Relaxed structures from a DFT study of one V atom on free-standing graphene with a four-atom hole (one C and its three neighbours)

They can include metastable forms and reference structures, such as a clean host or a free molecule. Learned potentials proposed many of the starting structures, and made any amorphous part.

A slab (C68V, net moment 1 μB), relaxed in r2SCAN+rVV10:
69
Lattice="14.7285 0 0 -7.3642 12.7552 0 0 0 14" pbc="T T F"
V 14.166 0.271 6.825
C 9.804 0.017 6.945
C 2.298 1.228 6.904
C 4.856 1.378 6.914
C 7.33 1.419 6.916
C 9.788 1.435 6.92
C 1.101 1.999 6.851
C 3.59 2.019 6.909
C 6.093 2.114 6.912
C 8.556 2.14 6.916
C 11 2.159 6.921
C 1.178 3.429 6.917
C 3.629 3.466 6.903
C 6.104 3.537 6.908
C 8.561 3.562 6.919
C 2.417 4.184 6.913
C 4.871 4.226 6.905
C 7.334 4.269 6.912
C 9.79 4.277 6.942
C 2.454 5.629 6.927
C 4.907 5.67 6.911
C 7.353 5.699 6.916
C 9.803 5.697 6.944
C 1.24 6.353 6.942
C 3.686 6.376 6.921
C 6.141 6.421 6.913
C 8.582 6.419 6.928
C 1.257 7.779 6.944
C 3.718 7.817 6.928
C 6.179 7.876 6.916
C 8.603 7.855 6.927
C -4.889 8.532 6.938
C 2.485 8.506 6.937
C 4.953 8.572 6.926
C 7.415 8.629 6.918
C -2.4 9.89 6.946
C 0.036 9.91 6.946
C 2.491 9.932 6.943
C -4.856 9.956 6.936
C 4.99 10.02 6.937
C 7.455 10.137 6.924
C -3.601 10.582 6.939
C -1.187 10.614 6.941
C 1.254 10.631 6.942
C -5.96 10.814 6.928
C 6.199 10.8 6.921
C -3.69 11.984 6.929
C -1.23 12.031 6.929
C 1.224 12.051 6.933
C -4.987 12.508 6.917
C -2.473 12.724 6.923
C -0.013 12.754 6.923
C 12.224 0.043 7.024
C 12.242 1.442 7.023
C 11.017 3.566 6.963
C -0.01 4.218 6.994
C 12.257 4.254 7.011
C 0.009 5.635 6.972
C -2.456 5.668 6.981
C -3.684 6.387 6.956
C -1.214 6.356 6.981
C -3.667 7.803 6.95
C -1.199 7.771 6.964
C -2.42 8.477 6.955
C 0.031 8.487 6.953
C 3.709 10.657 6.954
C 3.679 12.069 6.98
C -1.242 3.529 7.077
C 13.455 2.139 7.175

A slab (C68V, net moment 1 μB), relaxed in r2SCAN+rVV10:
69
Lattice="14.7285 0 0 -7.3642 12.7552 0 0 0 14" pbc="T T F"
C 13.462 2.136 6.833
C 12.235 0.034 6.942
C -1.234 3.525 6.923
C 9.813 0.01 7.037
C 12.252 1.434 6.963
C 11.026 3.56 7.031
C -0.002 4.213 6.999
C 12.265 4.25 6.986
C 0.018 5.629 7.021
C -2.448 5.663 7.015
C 1.249 6.347 7.049
C -3.676 6.382 7.041
C -1.205 6.35 7.015
C -3.659 7.798 7.047
C -1.19 7.766 7.031
C 1.265 7.773 7.048
C -2.411 8.472 7.041
C 0.039 8.481 7.04
C 0.044 9.904 7.047
C 2.499 9.926 7.045
C 1.262 10.625 7.046
C 3.717 10.65 7.032
C 3.688 12.062 6.997
C 2.308 1.223 7.087
C 4.865 1.372 7.082
C 7.339 1.413 7.075
C 9.796 1.429 7.064
C 1.11 1.992 7.128
C 3.599 2.014 7.086
C 6.102 2.109 7.082
C 8.565 2.134 7.073
C 11.009 2.151 7.066
C 1.187 3.423 7.069
C 3.638 3.461 7.089
C 6.113 3.532 7.086
C 8.57 3.556 7.075
C 2.425 4.178 7.076
C 4.88 4.221 7.088
C 7.343 4.263 7.083
C 9.799 4.271 7.053
C 2.462 5.624 7.064
C 4.916 5.665 7.083
C 7.362 5.694 7.08
C 9.811 5.692 7.053
C 3.695 6.37 7.071
C 6.149 6.416 7.083
C 8.59 6.414 7.068
C 3.726 7.811 7.064
C 6.187 7.871 7.079
C 8.611 7.851 7.07
C -4.881 8.527 7.06
C 2.493 8.5 7.054
C 4.961 8.566 7.068
C 7.423 8.625 7.078
C -2.392 9.884 7.052
C -4.848 9.95 7.062
C 4.998 10.014 7.057
C 7.463 10.135 7.073
C -3.592 10.577 7.059
C -1.179 10.608 7.054
C -5.951 10.81 7.07
C 6.205 10.795 7.08
C -3.681 11.978 7.068
C -1.221 12.026 7.066
C 1.233 12.045 7.055
C -4.979 12.502 7.077
C -2.464 12.719 7.073
C -0.003 12.748 7.069
V 14.18 0.281 7.167

A slab (C68V, net moment 3 μB), relaxed in r2SCAN+rVV10:
69
Lattice="14.7285 0 0 -7.3642 12.7552 0 0 0 14" pbc="T T F"
V 14.166 0.275 6.817
C 1.1 1.997 6.836
C 9.804 0.016 6.93
C 2.299 1.227 6.891
C 4.856 1.377 6.899
C 7.33 1.418 6.902
C 9.788 1.435 6.909
C 3.59 2.018 6.896
C 6.093 2.114 6.898
C 8.556 2.14 6.904
C 11 2.158 6.917
C 1.178 3.428 6.907
C 3.629 3.466 6.891
C 6.104 3.536 6.896
C 8.561 3.561 6.91
C 2.417 4.182 6.903
C 4.872 4.225 6.893
C 7.334 4.268 6.901
C 9.79 4.276 6.937
C 2.454 5.628 6.918
C 4.907 5.669 6.9
C 7.354 5.698 6.906
C 9.803 5.697 6.937
C -3.684 6.386 6.95
C 1.24 6.352 6.935
C 3.686 6.375 6.911
C 6.141 6.421 6.903
C 8.582 6.418 6.919
C -3.667 7.802 6.94
C 1.257 7.778 6.934
C 3.718 7.816 6.919
C 6.179 7.876 6.907
C 8.603 7.854 6.916
C -4.888 8.531 6.926
C -2.419 8.476 6.944
C 0.031 8.486 6.942
C 2.485 8.505 6.927
C 4.953 8.571 6.919
C 7.415 8.628 6.907
C -2.4 9.889 6.931
C 0.036 9.909 6.931
C 2.491 9.931 6.93
C -4.856 9.955 6.921
C 4.991 10.019 6.931
C 7.455 10.137 6.915
C -3.6 10.582 6.923
C -1.187 10.613 6.925
C 1.254 10.63 6.927
C 3.709 10.656 6.941
C -5.959 10.814 6.915
C 6.2 10.799 6.921
C -3.69 11.983 6.913
C -1.23 12.03 6.912
C 1.224 12.05 6.917
C -4.987 12.507 6.904
C -2.473 12.723 6.907
C -0.012 12.753 6.907
C 12.224 0.042 7.005
C 12.243 1.441 7.018
C 11.017 3.566 6.963
C -0.011 4.216 6.992
C 12.257 4.253 7.012
C 0.009 5.634 6.967
C -2.456 5.667 6.978
C -1.214 6.355 6.976
C -1.198 7.77 6.955
C 3.678 12.069 6.963
C -1.242 3.528 7.082
C 13.455 2.137 7.183

A slab (C68V, net moment 3 μB), relaxed in r2SCAN+rVV10:
69
Lattice="14.7285 0 0 -7.3642 12.7552 0 0 0 14" pbc="T T F"
C 7.35 0.003 6.995
C 9.845 0.011 6.995
C 12.321 0.004 6.996
C 2.122 1.228 7.001
C 4.798 1.384 6.999
C 7.341 1.417 6.997
C 9.871 1.427 6.997
C 12.44 1.407 6.998
C 3.501 2.023 7.001
C 0.917 2.101 7.002
C 6.073 2.105 7
C 8.603 2.124 6.999
C 11.136 2.131 6.999
C -0.977 2.154 7.001
C 1.153 3.51 7.003
C 3.595 3.466 7.003
C 6.099 3.522 7.002
C 8.591 3.542 7.002
C 11.077 3.543 7.002
C -1.181 3.55 7.003
C -2.429 4.249 7.003
C 2.4 4.209 7.004
C 4.858 4.209 7.004
C 7.347 4.243 7.003
C 9.829 4.249 7.003
C -0.002 4.306 7.004
C 2.441 5.647 7.004
C 4.896 5.649 7.005
C -2.441 5.673 7.003
C 0.008 5.699 7.003
C 7.362 5.669 7.005
C 9.824 5.672 7.004
C -3.675 6.383 7.004
C -1.22 6.396 7.002
C 1.239 6.393 7.003
C 3.676 6.364 7.004
C 6.139 6.389 7.005
C 8.593 6.388 7.005
C -3.673 7.807 7.003
C -1.212 7.806 7
C 1.248 7.809 7
C 3.698 7.794 7.003
C 6.169 7.833 7.005
C 8.606 7.822 7.005
C -4.901 8.529 7.004
C -2.437 8.503 7
C 0.02 8.517 6.999
C 2.478 8.516 7
C 4.93 8.519 7.003
C 7.411 8.578 7.005
C -2.426 9.915 6.999
C 0.022 9.934 6.996
C 2.483 9.938 6.997
C 4.944 9.941 7.001
C -4.882 9.959 7.002
C 7.435 10.065 7.004
C -3.639 10.604 7
C -1.21 10.635 6.996
C 1.249 10.645 6.995
C 3.71 10.646 6.998
C 6.16 10.663 7.002
C -5.992 10.831 7.003
C -3.749 12.002 6.999
C -1.254 12.048 6.996
C 1.236 12.062 6.995
C 3.721 12.069 6.996
V 6.844 12.442 7
C -5.086 12.506 7.001
C -2.52 12.732 6.998
